Relaxed structures: I41md TaAs(103) on Pnma Sb2Se3(101)

5 cells of TaAs(103) on 2 of Sb2Se3(101), with [3-1-1] along [010]; the film is strained by +0.7% and −1.1% in the plane and +0.2% along its normal. The learned potential PET-MAD placed the film on the substrate, for up to three pairs of terminations. DFT then relaxed up to 6 Å on each side of the interface, with the rest of the substrate held and the rest of the film rigid, and the same atoms of each slab alone.

The interface (50 As, 48 Sb, 72 Se and 50 Ta atoms), relaxed in r2SCAN+rVV10:
220
Lattice="-7.983 0 0 -3.9915 -16.7098 0 0 0 51.2" pbc="T T F"
Se -4.987 -1.795 6.606
Se -0.995 -1.795 6.606
Se -6.984 -4.919 7.864
Se -2.993 -4.919 7.864
Se -6.995 -8.426 8.303
Se -3.003 -8.426 8.303
Sb -6.981 -2.295 8.264
Sb -2.99 -2.295 8.264
Sb -8.991 -10.117 8.764
Sb -5 -10.117 8.764
Se -10.979 -12.593 9.727
Se -6.988 -12.593 9.727
Sb -8.98 -5.675 9.691
Sb -4.989 -5.675 9.691
Sb -8.988 -14.713 10.342
Sb -4.996 -14.713 10.342
Se -4.987 -3.3 10.701
Se -0.995 -3.3 10.701
Se -10.979 -16.526 11.066
Se -6.988 -16.526 11.066
Se -8.987 -9.746 11.36
Se -4.996 -9.746 11.36
Se -6.982 -6.314 11.875
Se -2.99 -6.314 11.875
Sb -6.996 -11.61 12.106
Sb -3.004 -11.61 12.106
Se -8.981 -13.74 12.737
Se -4.989 -13.74 12.737
Sb -6.985 -3.865 12.753
Sb -2.994 -3.865 12.753
Sb -10.977 -16.084 13.717
Sb -6.985 -16.084 13.717
Se -4.989 -1.162 13.88
Se -0.998 -1.162 13.88
Sb -8.981 -7.212 14.218
Sb -4.989 -7.212 14.218
Se -8.981 -4.567 14.595
Se -4.989 -4.567 14.595
Se -8.981 -10.399 14.789
Se -4.989 -10.399 14.789
Se -6.985 -7.321 16.01
Se -2.994 -7.321 16.01
Se -10.977 -13.154 16.205
Se -6.985 -13.154 16.205
Sb -6.985 -10.508 16.582
Sb -2.994 -10.508 16.582
Se -10.977 -16.558 16.919
Se -6.985 -16.558 16.919
Sb -4.989 -1.637 17.082
Sb -0.998 -1.637 17.082
Sb -8.981 -13.855 18.047
Sb -4.989 -13.855 18.047
Se -6.985 -3.981 18.063
Se -2.994 -3.981 18.063
Sb -8.981 -6.113 18.678
Sb -4.989 -6.113 18.678
Se -8.981 -11.417 18.954
Se -4.989 -11.417 18.954
Se -6.985 -7.933 19.435
Se -2.994 -7.933 19.435
Se -4.989 -1.18 19.715
Se -0.998 -1.18 19.715
Se -10.977 -14.406 20.197
Se -6.985 -14.406 20.197
Sb -6.985 -3 20.473
Sb -2.994 -3 20.473
Sb -6.985 -11.968 21.104
Sb -2.994 -11.968 21.104
Se -8.981 -5.132 21.088
Se -4.989 -5.132 21.088
Sb -6.985 -7.476 22.068
Sb -2.994 -7.476 22.068
Se -8.981 -9.264 22.231
Se -4.989 -9.264 22.231
Sb -8.981 -15.315 22.569
Sb -4.989 -15.315 22.569
Se -8.981 -12.669 22.946
Se -4.989 -12.669 22.946
Se -4.989 -1.792 23.14
Se -0.998 -1.792 23.14
Se -10.977 -15.424 24.361
Se -6.985 -15.424 24.361
Se -6.985 -4.546 24.556
Se -2.994 -4.546 24.556
Sb -6.985 -1.9 24.933
Sb -2.994 -1.9 24.933
Se -6.985 -7.951 25.271
Se -2.994 -7.951 25.271
Sb -8.981 -9.739 25.434
Sb -4.989 -9.739 25.434
Sb -8.981 -5.248 26.398
Sb -4.989 -5.248 26.398
Se -2.923 -12.191 26.499
Se -6.98 -12.119 26.455
Sb -8.972 -14.211 27.058
Sb -4.957 -14.357 27.156
Se -5.064 -2.756 27.195
Se -0.916 -2.784 27.344
Se -10.978 -16.141 27.745
Se -6.876 -16.138 27.99
Se -4.934 -9.41 28.096
Se -8.959 -9.317 28.108
Se -2.991 -5.62 28.396
Se -6.92 -5.78 28.63
Sb -2.903 -11.211 28.923
Sb -6.961 -11.14 28.859
Sb -3.04 -3.095 28.971
Se -8.941 -13.339 29.52
Se -4.953 -13.301 29.543
Sb -5.124 -7.129 30.193
Sb -7.08 -3.434 30.303
Sb -10.824 -15.652 30.427
Se -4.911 -0.819 30.465
Sb -6.996 -15.674 30.594
Sb -9.119 -7.144 31.032
Se -0.901 -0.634 31.126
Se -1.472 -4.269 31.23
Se -6.783 -8.721 31.459
Se -5.33 -4.871 31.614
Se -3.159 -9.273 31.763
As -9.563 -12.887 33.035
As -7.135 -2.763 33.099
As -10.35 -16.133 33.234
As -8.616 -9.627 33.321
As -7.923 -6.226 33.269
As -6.175 -13.674 33.688
As -3.093 -0.214 33.739
Ta -2.865 -10.8 33.847
As -5.426 -10.443 33.784
Ta -2.056 -7.575 33.82
As -4.538 -6.932 33.767
Ta -1.298 -4.112 33.828
As -3.776 -3.467 33.797
Ta -0.546 -0.711 33.807
Ta -3.645 -14.085 34.002
Ta -6.689 -8.238 34.405
Ta -5.95 -4.834 34.358
Ta -8.45 -14.845 34.476
Ta -7.62 -11.644 34.468
Ta -5.263 -1.477 34.459
As -2.105 -5.711 35.708
As -1.291 -2.341 35.721
As -4.512 -15.74 35.773
As -3.712 -12.349 35.804
As -2.895 -9.061 35.768
As -6.837 -6.42 36.333
As -6.047 -3.105 36.349
As -9.248 -16.453 36.384
Ta -5.92 -13.645 36.356
As -8.459 -13.124 36.392
Ta -5.117 -10.291 36.374
As -7.64 -9.777 36.364
Ta -4.313 -6.963 36.364
Ta -3.498 -3.617 36.375
Ta -2.724 -0.271 36.351
Ta -10.668 -14.379 37.036
Ta -9.054 -7.697 37.026
Ta -8.267 -4.357 37.02
Ta -7.455 -1.023 37.042
Ta -9.846 -11.03 37.054
As -6.725 -15.222 38.305
As -5.926 -11.88 38.305
As -5.128 -8.538 38.305
As -4.33 -5.196 38.305
As -3.531 -1.854 38.305
Ta -8.927 -16.48 38.959
As -11.479 -15.958 38.955
Ta -8.129 -13.138 38.959
As -10.68 -12.617 38.955
Ta -7.33 -9.796 38.959
As -9.882 -9.275 38.955
Ta -6.532 -6.455 38.959
As -9.084 -5.933 38.955
Ta -5.734 -3.112 38.959
As -8.286 -2.591 38.955
Ta -4.901 -13.876 39.61
Ta -4.103 -10.534 39.61
Ta -3.305 -7.192 39.61
Ta -2.506 -3.85 39.61
Ta -1.708 -0.508 39.61
As -8.918 -14.729 40.906
As -8.12 -11.387 40.906
As -7.322 -8.045 40.906
As -6.523 -4.703 40.906
As -5.725 -1.361 40.906
As -5.779 -15.439 41.472
As -4.98 -12.097 41.472
As -4.182 -8.755 41.472
As -3.384 -5.413 41.472
As -2.585 -2.071 41.472
Ta -11.16 -15.983 41.572
Ta -10.362 -12.641 41.572
Ta -9.563 -9.299 41.572
Ta -8.765 -5.957 41.572
Ta -7.967 -2.615 41.572
Ta -8.003 -16.705 42.423
Ta -7.205 -13.363 42.423
Ta -6.406 -10.021 42.423
Ta -5.608 -6.679 42.423
Ta -4.81 -3.337 42.423
As -11.349 -14.179 43.535
As -10.551 -10.837 43.535
As -9.753 -7.495 43.535
As -8.954 -4.153 43.535
As -8.156 -0.811 43.535
Ta -5.526 -15.442 43.917
Ta -4.728 -12.1 43.917
Ta -3.93 -8.758 43.917
Ta -3.131 -5.416 43.917
Ta -2.333 -2.074 43.917
Ta -10.074 -16.236 44.221
Ta -9.276 -12.895 44.221
Ta -8.477 -9.553 44.221
Ta -7.679 -6.211 44.221
Ta -6.881 -2.869 44.221
As -7.863 -14.992 44.616
As -7.065 -11.65 44.616
As -6.266 -8.308 44.616
As -5.468 -4.966 44.616
As -4.67 -1.624 44.616

The strained slab of I41md TaAs(103) alone (50 As and 50 Ta atoms), relaxed in r2SCAN+rVV10:
100
Lattice="-7.983 0 0 -3.9915 -16.7098 0 0 0 25.6" pbc="T T F"
As -10.342 -16.234 7.025
As -9.544 -12.892 7.025
As -8.746 -9.55 7.025
As -7.948 -6.208 7.025
As -7.149 -2.866 7.025
As -6.157 -13.655 7.635
As -5.358 -10.313 7.635
As -4.56 -6.971 7.635
As -3.762 -3.629 7.635
As -2.964 -0.287 7.635
Ta -3.6 -14.186 7.916
Ta -2.802 -10.844 7.916
Ta -2.004 -7.502 7.916
Ta -1.206 -4.16 7.916
Ta -0.407 -0.818 7.916
Ta -8.404 -14.91 8.346
Ta -7.606 -11.568 8.346
Ta -6.808 -8.226 8.346
Ta -6.009 -4.884 8.346
Ta -5.211 -1.542 8.346
As -4.525 -15.738 9.722
As -3.727 -12.396 9.722
As -2.928 -9.054 9.722
As -2.13 -5.712 9.722
As -1.332 -2.37 9.722
As -9.251 -16.476 10.272
Ta -5.932 -13.654 10.28
As -8.453 -13.134 10.272
Ta -5.133 -10.312 10.28
As -7.655 -9.792 10.272
Ta -4.335 -6.97 10.28
As -6.856 -6.45 10.272
Ta -3.537 -3.628 10.28
As -6.058 -3.108 10.272
Ta -2.738 -0.286 10.28
Ta -10.66 -14.4 10.956
Ta -9.862 -11.058 10.956
Ta -9.064 -7.716 10.956
Ta -8.265 -4.374 10.956
Ta -7.467 -1.032 10.956
As -6.725 -15.24 12.225
As -5.926 -11.898 12.225
As -5.128 -8.556 12.225
As -4.33 -5.214 12.225
As -3.531 -1.872 12.225
Ta -8.927 -16.499 12.878
As -11.479 -15.977 12.874
Ta -8.129 -13.157 12.878
As -10.68 -12.635 12.874
Ta -7.33 -9.815 12.878
As -9.882 -9.293 12.874
Ta -6.532 -6.473 12.878
As -9.084 -5.951 12.874
Ta -5.734 -3.131 12.878
As -8.286 -2.609 12.874
Ta -4.901 -13.895 13.53
Ta -4.103 -10.553 13.53
Ta -3.305 -7.211 13.53
Ta -2.506 -3.869 13.53
Ta -1.708 -0.527 13.53
As -8.918 -14.748 14.826
As -8.12 -11.406 14.826
As -7.322 -8.064 14.826
As -6.523 -4.722 14.826
As -5.725 -1.38 14.826
As -5.779 -15.457 15.392
As -4.98 -12.115 15.392
As -4.182 -8.774 15.392
As -3.384 -5.431 15.392
As -2.586 -2.09 15.392
Ta -11.16 -16.002 15.492
Ta -10.362 -12.66 15.492
Ta -9.563 -9.318 15.492
Ta -8.765 -5.976 15.492
Ta -7.967 -2.634 15.492
Ta -7.205 -13.381 16.342
Ta -6.406 -10.039 16.342
Ta -5.608 -6.697 16.342
Ta -4.81 -3.355 16.342
Ta -4.011 -0.013 16.342
As -11.349 -14.197 17.455
As -10.551 -10.855 17.455
As -9.753 -7.513 17.455
As -8.954 -4.171 17.455
As -8.156 -0.829 17.455
Ta -5.526 -15.461 17.836
Ta -4.728 -12.119 17.836
Ta -3.93 -8.777 17.836
Ta -3.131 -5.435 17.836
Ta -2.333 -2.093 17.836
Ta -10.074 -16.255 18.14
Ta -9.276 -12.913 18.14
Ta -8.477 -9.571 18.14
Ta -7.679 -6.229 18.14
Ta -6.881 -2.887 18.14
As -7.863 -15.01 18.535
As -7.065 -11.668 18.535
As -6.266 -8.326 18.535
As -5.468 -4.984 18.535
As -4.67 -1.642 18.535
